Relaxed structures: R-3m Y2C(0001) on Fm-3m YP(100)

15 cells of Y2C(0001) on 10 of YP(100), with [5-720] along [01-2]; the film is strained by −0.7% and −4.4% in the plane and +1.5% along its normal. The learned potential PET-MAD placed the film on the substrate, for up to three pairs of terminations. DFT then relaxed up to 6 Å on each side of the interface, with the rest of the substrate held and the rest of the film rigid, and the same atoms of each slab alone.

The interface (30 C, 50 P and 110 Y atoms), relaxed in r2SCAN+rVV10:
190
Lattice="4.009 12.027 0 -12.027 4.009 0 0 0 38.4" pbc="T T F"
P -6.013 2.008 7.614
P -2.004 2.008 7.614
P -10.022 6.017 7.614
P -6.013 6.017 7.614
P -2.004 6.017 7.614
P 2.005 6.017 7.614
P -6.013 10.026 7.614
P -2.004 10.026 7.614
P 2.005 10.026 7.614
P -6.013 14.035 7.614
Y -0.001 0.004 7.733
Y -8.019 4.013 7.733
Y -4.01 4.013 7.733
Y 0 4.013 7.733
Y -8.019 8.022 7.733
Y -4.01 8.022 7.733
Y 0 8.022 7.733
Y -8.019 12.031 7.733
Y -4.01 12.031 7.733
Y 0 12.031 7.733
P -0.003 0.002 10.487
Y -6.014 2.006 10.46
Y -2.005 2.006 10.46
P -8.021 4.011 10.487
P -4.012 4.011 10.487
P -0.003 4.011 10.487
Y -10.023 6.015 10.46
Y -6.014 6.015 10.46
Y -2.005 6.015 10.46
Y 2.004 6.015 10.46
P -8.021 8.02 10.487
P -4.012 8.02 10.487
P -0.003 8.02 10.487
Y -6.014 10.024 10.46
Y -2.005 10.024 10.46
Y 2.004 10.024 10.46
P -8.021 12.029 10.487
P -4.012 12.029 10.487
P -0.003 12.029 10.487
Y -6.014 14.033 10.46
Y 0 0 13.305
P -6.013 2.005 13.305
P -2.005 2.005 13.305
Y -8.018 4.009 13.305
Y -4.009 4.009 13.305
Y 0 4.009 13.305
P -10.023 6.014 13.305
P -6.013 6.013 13.305
P -2.005 6.013 13.305
P 2.005 6.013 13.305
Y -8.018 8.018 13.305
Y -4.009 8.018 13.305
Y 0 8.018 13.305
P -6.013 10.023 13.305
P -2.005 10.023 13.305
P 2.005 10.023 13.305
Y -8.018 12.027 13.305
Y -4.009 12.027 13.305
Y 0 12.027 13.305
P -6.013 14.031 13.305
Y -5.995 1.999 16.113
Y -1.993 1.995 16.091
P -12.016 4.023 16.124
P -7.998 4.018 16.147
Y -10.021 6.002 16.086
Y -6.01 6.012 16.098
Y -2.004 6.024 16.084
Y 1.998 6.023 16.08
P -4.026 8.014 16.137
P -0.008 8.008 16.113
Y -6.024 10.033 16.102
Y -2.01 10.034 16.101
Y 2.006 10.027 16.09
P -8.022 12.016 16.113
P -4.006 12.029 16.122
P 0.008 12.042 16.122
Y -6.003 14.027 16.103
P -3.986 4.016 16.168
P 0.004 4.011 16.174
P -8.035 8.014 16.166
Y -0.017 8.097 18.748
Y -7.968 3.964 18.799
Y -3.939 4.019 18.831
Y 0.004 4.012 18.845
Y -8.082 8.015 18.825
Y -4.063 8.064 18.779
Y -3.996 12.031 18.777
Y 0.009 11.971 18.777
Y -8.014 12.085 18.753
Y -7.996 15.955 18.773
P 2.008 10.015 18.962
P -5.955 14.031 19.039
P -2.063 10.008 19.054
P -5.918 2.033 19.279
P -6.115 9.994 19.3
P -5.999 6.021 19.416
P -1.96 2.016 19.48
P -10.051 5.994 19.495
P 1.967 6.014 19.484
P -1.954 6.053 19.475
Y 2.017 10.055 21.825
Y -0.15 1.128 21.897
Y -3.622 1.336 21.896
Y -1.789 4.143 21.891
Y 0.186 6.952 21.851
Y -3.239 7.267 21.915
Y -6.683 7.626 21.921
Y -10.227 7.908 21.89
Y -1.486 10.306 21.863
Y -4.933 10.555 21.895
Y -8.379 10.754 21.855
Y -3.063 13.567 21.917
Y -6.506 13.818 21.86
Y -5.325 4.447 21.952
Y -8.754 4.818 21.979
C -8.23 15.011 23.135
C 0.054 5.059 23.237
C 1.965 7.982 23.157
C -1.516 8.241 23.191
C -4.972 8.531 23.24
C -8.447 8.812 23.234
C 0.327 11.231 23.157
C -3.126 11.476 23.225
C -6.58 11.743 23.2
C -4.777 14.729 23.235
C -1.836 2.133 23.286
C -5.329 2.395 23.287
C -3.457 5.323 23.252
C -6.905 5.63 23.293
C -10.369 5.901 23.309
Y 0.282 9.13 24.523
Y -8.283 12.895 24.521
Y -0.038 3.053 24.639
Y -3.527 3.297 24.641
Y -10.502 3.827 24.61
Y 1.871 5.974 24.593
Y -1.603 6.222 24.615
Y -3.187 9.408 24.594
Y -6.675 9.711 24.614
Y 2.104 12.094 24.564
Y -1.337 12.347 24.594
Y -4.809 12.627 24.591
Y -7.022 3.562 24.657
Y -5.084 6.505 24.654
Y -8.568 6.807 24.66
Y -1.783 2.149 28.012
Y -5.257 2.416 28.012
Y 0.088 5.089 28.012
Y -3.386 5.356 28.012
Y -6.861 5.623 28.012
Y -10.335 5.891 28.012
Y 1.959 8.029 28.012
Y -1.515 8.296 28.012
Y -4.99 8.563 28.012
Y -8.464 8.831 28.012
Y 0.355 11.236 28.012
Y -3.119 11.503 28.012
Y -6.593 11.77 28.012
Y -4.723 14.71 28.012
Y -8.197 14.978 28.012
C 0.002 3.045 29.406
C -3.472 3.312 29.406
C -6.946 3.579 29.406
C -10.421 3.847 29.406
C 1.873 5.985 29.406
C -1.601 6.252 29.406
C -5.076 6.519 29.406
C -8.55 6.787 29.406
C 0.27 9.192 29.406
C -3.205 9.459 29.406
C -6.679 9.726 29.406
C 2.141 12.132 29.406
C -1.334 12.399 29.406
C -4.808 12.666 29.406
C -8.283 12.934 29.406
Y -0.079 0.997 30.743
Y -3.553 1.264 30.743
Y -1.682 4.204 30.743
Y -5.157 4.471 30.743
Y -8.631 4.739 30.743
Y 0.189 7.144 30.743
Y -3.286 7.411 30.743
Y -6.76 7.678 30.743
Y -10.235 7.946 30.743
Y 2.06 10.084 30.743
Y -1.415 10.351 30.743
Y -4.889 10.618 30.743
Y -8.364 10.886 30.743
Y -3.018 13.558 30.743
Y -6.493 13.825 30.743

The strained slab of R-3m Y2C(0001) alone (30 C and 60 Y atoms), relaxed in r2SCAN+rVV10:
90
Lattice="4.009 12.027 0 -12.027 4.009 0 0 0 22.4" pbc="T T F"
Y -0.136 0.958 6.848
Y -3.61 1.225 6.848
Y -1.74 4.165 6.848
Y -5.214 4.432 6.848
Y -8.688 4.699 6.848
Y 0.131 7.105 6.848
Y -3.343 7.372 6.848
Y -6.817 7.639 6.848
Y -10.292 7.907 6.848
Y 2.002 10.045 6.848
Y -1.472 10.312 6.848
Y -4.947 10.579 6.848
Y -8.421 10.847 6.848
Y -3.076 13.519 6.848
Y -6.55 13.787 6.848
C -1.818 2.121 8.122
C -5.293 2.388 8.122
C 0.053 5.061 8.122
C -3.422 5.328 8.122
C -6.896 5.595 8.122
C -10.371 5.863 8.122
C 1.924 8.001 8.122
C -1.551 8.268 8.122
C -5.025 8.535 8.122
C -8.5 8.803 8.122
C 0.32 11.208 8.122
C -3.154 11.475 8.122
C -6.629 11.743 8.122
C -4.758 14.682 8.122
C -8.232 14.95 8.122
Y -0.036 3.012 9.561
Y -3.51 3.279 9.561
Y -6.985 3.546 9.561
Y -10.459 3.813 9.561
Y 1.835 5.952 9.561
Y -1.639 6.219 9.561
Y -5.114 6.486 9.561
Y -8.588 6.753 9.561
Y 0.231 9.159 9.561
Y -3.243 9.426 9.561
Y -6.718 9.693 9.561
Y 2.102 12.099 9.561
Y -1.372 12.366 9.561
Y -4.847 12.633 9.561
Y -8.321 12.9 9.561
Y -1.819 2.109 12.934
Y -5.293 2.376 12.934
Y 0.052 5.049 12.934
Y -3.422 5.316 12.934
Y -6.897 5.583 12.934
Y -10.371 5.851 12.934
Y 1.923 7.989 12.934
Y -1.551 8.256 12.934
Y -5.026 8.523 12.934
Y -8.5 8.791 12.934
Y 0.319 11.196 12.934
Y -3.155 11.463 12.934
Y -6.63 11.731 12.934
Y -4.759 14.671 12.934
Y -8.233 14.938 12.934
C -0.034 3.005 14.327
C -3.508 3.272 14.327
C -6.983 3.54 14.327
C -10.457 3.807 14.327
C 1.837 5.945 14.327
C -1.637 6.212 14.327
C -5.112 6.479 14.327
C -8.586 6.747 14.327
C 0.234 9.152 14.327
C -3.241 9.419 14.327
C -6.715 9.687 14.327
C 2.105 12.092 14.327
C -1.37 12.359 14.327
C -4.844 12.627 14.327
C -8.319 12.894 14.327
Y -0.115 0.957 15.665
Y -3.589 1.224 15.665
Y -1.718 4.164 15.665
Y -5.192 4.431 15.665
Y -8.667 4.699 15.665
Y 0.153 7.104 15.665
Y -3.322 7.371 15.665
Y -6.796 7.639 15.665
Y -10.271 7.906 15.665
Y 2.024 10.044 15.665
Y -1.451 10.311 15.665
Y -4.925 10.579 15.665
Y -8.4 10.846 15.665
Y -3.054 13.518 15.665
Y -6.529 13.786 15.665
